Relaxed point defects in WMoO6 (Amm2)

Each is one defect in a periodic cell, named by the atoms that it adds and removes. Nearby atoms may have rearranged, and its site needn't be the most stable one. Unless it was free, the lattice is the bulk crystal's, which may come from another functional.

Sn in place of one Mo atom (Mo7O48SnW8, charge -2), loosely relaxed in r2SCAN:
64
Lattice="-7.3635 5.5122 -5.5589 -7.3635 5.5122 5.5589 7.3635 5.5122 -5.5589" pbc="T T T"
O -0.05 9.593 -9.514
O -1.879 8.287 -7.996
O 1.774 8.24 -7.922
Mo -3.681 8.298 -7.553
Mo -3.685 13.759 -7.552
O -0.073 6.859 -6.746
O -0.032 9.674 -6.724
O 3.692 6.97 -6.546
O -3.683 9.65 -6.481
O -3.684 12.415 -6.469
O -3.665 6.95 -6.444
W -0.009 11.021 -5.581
O 1.854 5.528 -5.287
O 5.503 5.494 -5.272
O -5.518 11.026 -5.196
O -1.849 11.022 -5.195
O -5.62 5.546 -5.111
O -1.747 5.494 -5.094
Mo 3.678 5.513 -4.873
Sn -3.684 5.515 -4.834
Mo -3.684 11.027 -4.757
O 0.064 6.937 -3.951
O -7.373 9.631 -3.955
O 0.013 9.633 -3.956
O -7.376 12.408 -3.952
O 0.085 4.087 -3.949
O -7.453 6.934 -3.949
O 3.661 4.176 -3.748
O 3.687 6.847 -3.746
O -3.688 9.687 -3.688
O -3.681 12.362 -3.685
O -3.711 4.022 -3.545
O -3.67 7.002 -3.537
W -7.369 8.28 -2.805
W 0.001 8.283 -2.805
W -7.365 13.761 -2.805
O 1.873 2.748 -2.413
O -1.783 2.762 -2.392
O -9.243 8.27 -2.42
O -5.587 8.272 -2.381
O -1.778 8.29 -2.371
O 1.876 8.256 -2.43
Mo -3.683 2.891 -2.057
Mo -3.682 8.14 -2.056
O 0.026 1.351 -1.188
O 0.028 4.161 -1.163
O -7.397 6.855 -1.167
O 0.028 6.856 -1.167
O -7.417 9.667 -1.184
O 0.065 9.67 -1.184
O -3.692 9.58 -0.996
O -11.059 9.602 -0.893
O -3.683 4.119 -0.841
O -3.678 6.915 -0.834
W 0.004 5.509 -0.021
W -7.38 11.02 -0.038
O -5.517 5.515 0.348
O -1.849 5.51 0.35
Mo -3.684 5.514 0.802
O -7.359 6.9 1.605
O -3.684 4.179 1.897
O -3.682 6.84 1.906
W -7.362 8.252 2.754
W -7.355 5.512 5.519

Sn in place of one Mo atom (Mo7O48SnW8, atomic moments summing to 1.6 μB), loosely relaxed in r2SCAN:
64
Lattice="-7.3635 5.5122 -5.5589 -7.3635 5.5122 5.5589 7.3635 5.5122 -5.5589" pbc="T T T"
O -0.087 9.6 -9.516
O -1.862 8.271 -7.98
O 1.861 8.349 -8.023
Mo -3.685 8.318 -7.572
Mo -3.682 13.742 -7.566
O 0.019 6.87 -6.745
O -0.011 9.669 -6.718
O -3.679 6.937 -6.499
O 3.684 6.926 -6.473
O -3.682 9.631 -6.469
O -3.683 12.432 -6.458
W -0.006 11.022 -5.579
O 1.878 5.515 -5.234
O 5.479 5.501 -5.227
O -5.515 11.024 -5.2
O -1.851 11.024 -5.2
O -5.644 5.525 -5.102
O -1.728 5.509 -5.097
Sn -3.686 5.52 -5.039
Mo 3.677 5.514 -4.775
Mo -3.684 11.028 -4.733
O 0.098 6.929 -3.953
O 0.091 4.097 -3.948
O -7.47 6.925 -3.95
O -7.354 9.613 -3.939
O -0.004 9.617 -3.94
O -7.358 12.425 -3.934
O 3.671 4.172 -3.68
O 3.685 6.856 -3.681
O -3.676 7.031 -3.67
O -3.682 9.703 -3.65
O -3.683 12.352 -3.651
O -3.695 4.023 -3.647
W -7.367 8.258 -2.805
W 0.005 8.26 -2.806
W -7.368 13.784 -2.805
O -1.871 2.849 -2.472
O -5.5 8.176 -2.473
O -1.862 8.186 -2.47
O 1.854 2.75 -2.412
O -9.225 8.276 -2.412
O 1.861 8.27 -2.416
Mo -3.685 2.792 -1.96
Mo -3.681 8.23 -1.967
O -0.043 1.357 -1.189
O 0.003 4.157 -1.157
O -7.371 6.859 -1.164
O 0.004 6.86 -1.163
O -7.334 9.663 -1.187
O -0.03 9.663 -1.19
O -3.675 6.92 -0.853
O -11.051 9.608 -0.933
O -3.685 9.601 -0.914
O -3.687 4.085 -0.828
W 0.001 5.51 -0.019
W -7.34 11.022 -0.044
W -0.034 11.022 -0.046
O -5.517 5.516 0.368
O -1.849 5.51 0.372
Mo -3.684 5.516 0.818
O -7.378 6.919 1.621
O -3.685 4.18 1.906
O -3.683 6.863 1.892
W -7.366 8.275 2.755

Sn in place of one Mo atom (Mo7O48SnW8, charge +2), loosely relaxed in r2SCAN:
64
Lattice="-7.3635 5.5122 -5.5589 -7.3635 5.5122 5.5589 7.3635 5.5122 -5.5589" pbc="T T T"
O -0.069 9.634 -9.553
W 0.027 8.322 -8.387
O 1.991 8.501 -8.208
O -1.825 8.315 -7.997
Mo -3.686 8.405 -7.647
Mo -3.684 13.6 -7.589
O 0.128 6.894 -6.786
O 0.08 9.67 -6.723
O -3.681 9.711 -6.559
O 3.668 6.842 -6.525
O -3.668 7.08 -6.464
O -3.687 12.259 -6.543
W 0.014 11.013 -5.564
Sn -3.682 5.498 -5.33
O -5.633 5.545 -5.213
O -1.733 5.529 -5.218
O 1.891 5.503 -5.22
O 5.47 5.497 -5.232
O -5.532 10.969 -5.213
O -1.835 10.986 -5.216
Mo 3.68 5.516 -4.799
Mo -3.685 10.969 -4.751
O 0.063 4.123 -3.981
O -7.451 6.901 -3.975
O 0.08 6.897 -3.976
O -7.362 9.587 -3.918
O -0.01 9.578 -3.934
O -7.307 12.46 -3.936
O 3.675 4.152 -3.719
O 3.692 6.89 -3.732
O -3.673 9.585 -3.73
O -3.692 12.297 -3.671
O -3.672 6.403 -3.356
O -3.68 5.076 -3.209
W -0.038 2.807 -2.821
W -7.361 8.218 -2.809
W -0.005 8.216 -2.813
O -1.999 2.98 -2.64
O -5.433 8.099 -2.571
O -1.925 8.101 -2.562
O 1.821 2.796 -2.425
O -9.211 8.209 -2.39
O 1.849 8.206 -2.406
Mo -3.69 2.764 -1.897
Mo -3.682 8.239 -1.912
O -0.134 1.377 -1.228
O -0.092 4.14 -1.151
O -0.037 6.836 -1.162
O -7.317 6.853 -1.15
O -7.269 9.661 -1.223
O -0.079 9.655 -1.226
O -3.68 9.66 -0.96
O -11.056 9.341 -0.765
O -3.688 3.968 -0.67
O -3.68 6.993 -0.733
W -7.32 11.035 -0.1
W -0.046 11.03 -0.101
W -0.02 5.494 -0.005
O -5.51 5.512 0.444
O -1.857 5.512 0.438
Mo -3.685 5.498 0.915
O -7.426 6.946 1.631
O -3.678 4.204 2.049
O -3.68 6.861 1.964

Sn in place of one Mo atom (Mo7O48SnW8, charge -1, atomic moments summing to 0.8 μB), loosely relaxed in r2SCAN:
64
Lattice="-7.3635 5.5122 -5.5589 -7.3635 5.5122 5.5589 7.3635 5.5122 -5.5589" pbc="T T T"
O -0.06 9.593 -9.52
O -1.878 8.281 -7.997
O 1.8 8.274 -7.953
Mo -3.68 8.294 -7.546
Mo -3.684 13.766 -7.546
O -0.052 6.859 -6.752
O -0.026 9.668 -6.721
O 3.699 6.965 -6.527
O -3.681 9.643 -6.48
O -3.682 12.436 -6.455
O -3.658 6.941 -6.437
W -0.008 11.021 -5.582
O 1.867 5.537 -5.277
O 5.49 5.486 -5.257
O -5.517 11.029 -5.202
O -1.848 11.021 -5.198
O -1.728 5.49 -5.083
O -5.642 5.551 -5.103
Sn -3.686 5.506 -4.897
Mo 3.676 5.521 -4.826
Mo -3.684 11.027 -4.746
O 0.101 4.092 -3.95
O -7.474 6.927 -3.951
O 0.08 6.934 -3.957
O 0.011 9.625 -3.95
O -7.365 9.621 -3.949
O -7.372 12.41 -3.945
O 3.653 4.176 -3.727
O 3.691 6.855 -3.716
O -3.69 9.692 -3.676
O -3.678 12.356 -3.67
O -3.713 4.021 -3.584
O -3.669 7.015 -3.594
W -7.378 8.268 -2.806
W 0.012 8.272 -2.809
W -7.371 13.768 -2.807
O 1.871 2.733 -2.404
O -1.81 2.804 -2.429
O -5.552 8.216 -2.427
O -1.812 8.245 -2.418
O -9.239 8.284 -2.411
O 1.874 8.263 -2.426
Mo -3.682 2.865 -2.025
Mo -3.682 8.182 -2.016
O -0.012 1.355 -1.191
O 0.024 4.157 -1.161
O -7.39 6.856 -1.169
O 0.016 6.858 -1.17
O -7.375 9.656 -1.189
O 0.029 9.663 -1.193
O -3.695 9.597 -0.981
O -11.063 9.621 -0.899
O -3.684 4.115 -0.84
O -3.67 6.924 -0.838
W 0.003 5.51 -0.023
W -7.358 11.018 -0.045
W -0.018 11.021 -0.046
O -5.515 5.518 0.351
O -1.849 5.508 0.356
Mo -3.683 5.511 0.813
O -7.363 6.905 1.612
O -3.684 4.175 1.902
O -3.681 6.84 1.911
W -7.356 8.26 2.753

Sn in place of one Mo atom (Mo7O48SnW8, charge +1, atomic moments summing to 0.9 μB), loosely relaxed in r2SCAN:
64
Lattice="-7.3635 5.5122 -5.5589 -7.3635 5.5122 5.5589 7.3635 5.5122 -5.5589" pbc="T T T"
O -0.061 9.635 -9.543
O 2.015 8.491 -8.214
O -1.815 8.27 -8.001
Mo -3.696 8.288 -7.676
Mo -3.692 13.554 -7.57
Mo 3.667 8.208 -7.453
O 0.184 6.934 -6.759
O 0.089 9.681 -6.752
O -3.665 12.074 -6.716
O 3.652 6.709 -6.607
O -3.685 9.348 -6.341
W 0.011 11.006 -5.578
Sn -3.697 5.42 -5.38
O -1.746 5.519 -5.338
O 5.467 5.448 -5.245
O -5.632 5.636 -5.184
O -5.512 10.935 -5.249
O -1.848 10.93 -5.246
O 1.88 5.544 -5.098
Mo 3.69 5.548 -4.75
Mo -3.682 10.942 -4.762
O 0.026 4.111 -3.997
O -7.505 6.927 -3.941
O -0.031 6.916 -3.939
O -7.381 9.609 -3.931
O -0.001 9.6 -3.935
O -7.293 12.449 -3.938
O 3.758 7.039 -3.842
O -3.684 12.343 -3.789
O -3.604 6.659 -3.593
O -3.677 9.653 -3.612
O 3.713 4.336 -3.496
O -3.614 5.348 -3.248
W -7.367 8.256 -2.793
W -0.03 8.253 -2.791
W -7.332 13.826 -2.83
O -2.016 2.956 -2.63
O 1.818 2.779 -2.467
O -5.487 8.162 -2.523
O 1.868 8.189 -2.451
O -1.884 8.266 -2.406
O -9.233 8.3 -2.329
Mo -3.706 8.237 -1.906
O -11.059 12.219 -1.298
O -0.163 1.413 -1.209
O -0.063 4.17 -1.196
O -7.222 9.713 -1.22
O 0.031 9.705 -1.206
O -7.357 6.869 -1.136
O -0.02 6.872 -1.131
O -3.693 6.82 -0.951
O -3.773 9.48 -0.716
O -3.693 3.859 -0.619
O -11.15 9.119 -0.566
W -7.313 11.064 -0.082
W -0.012 5.496 -0.018
O -5.513 5.498 0.411
O -1.854 5.488 0.396
Mo -3.682 5.525 0.87
O -7.435 6.934 1.625
O -3.669 7.051 1.673
O -3.684 4.408 2.182
W -7.423 8.313 2.726
W -7.401 5.552 5.483
